Relaxed crystal structures

Cs2HfO2(O2) (Cmcm), relaxed in r2SCAN:
{"group": "Cmcm", "cell": {"a": 11.546, "b": 7.999, "c": 5.916}, "sites": [["Cs", "8g", 0.3329, 0.1456, 0.25], ["Hf", "4c", 0, 0.0813, 0.25], ["O", "8e", 0.1137, 0, 0], ["O", "8f", 0, 0.3273, 0.1232]]}

Cs2HfO2(O2) (C2/c), relaxed in r2SCAN:
{"group": "C2/c", "cell": {"a": 11.278, "b": 8.568, "c": 5.796, "beta": 95.45}, "sites": [["Cs", "8f", 0.3336, 0.1449, 0.2786], ["Hf", "4e", 0, 0.0752, 0.25], ["O", "8f", 0.1142, -0.0323, 0.0439], ["O", "8f", 0.0539, 0.3064, 0.1819]]}

Cs2HfO2(O2) (C2/c), relaxed in HSEsol:
{"group": "C2/c", "cell": {"a": 11.115, "b": 8.483, "c": 5.748, "beta": 95.45}, "sites": [["Cs", "8f", 0.3339, 0.1435, 0.281], ["Hf", "4e", 0, 0.0757, 0.25], ["O", "8f", 0.1148, -0.0341, 0.0454], ["O", "8f", 0.0536, 0.308, 0.1843]]}

Tl2HfO3 (Cmc21), relaxed in r2SCAN:
{"group": "Cmc2_1", "cell": {"a": 10.555, "b": 7.327, "c": 5.89}, "sites": [["Tl", "8b", 0.3384, 0.1265, 0.27], ["Hf", "4a", 0, 0.0839, 0.3528], ["O", "8b", 0.1245, 0.0065, 0.0977], ["O", "4a", 0, 0.3453, 0.3914]]}

Rb4HfO2(O2)2 (P21212), relaxed in HSEsol:
{"group": "P2_12_12", "cell": {"a": 8.293, "b": 7.578, "c": 6.702}, "sites": [["Hf", "2a", 0, 0, 0.2716], ["Rb", "4c", 0.2022, 0.444, 0.3666], ["Rb", "4c", 0.4453, 0.7736, 0.158], ["O", "4c", 0.9684, 0.2021, 0.4408], ["O", "4c", 0.242, 0.0697, 0.199], ["O", "4c", 0.1722, -0.036, 0.0364]]}
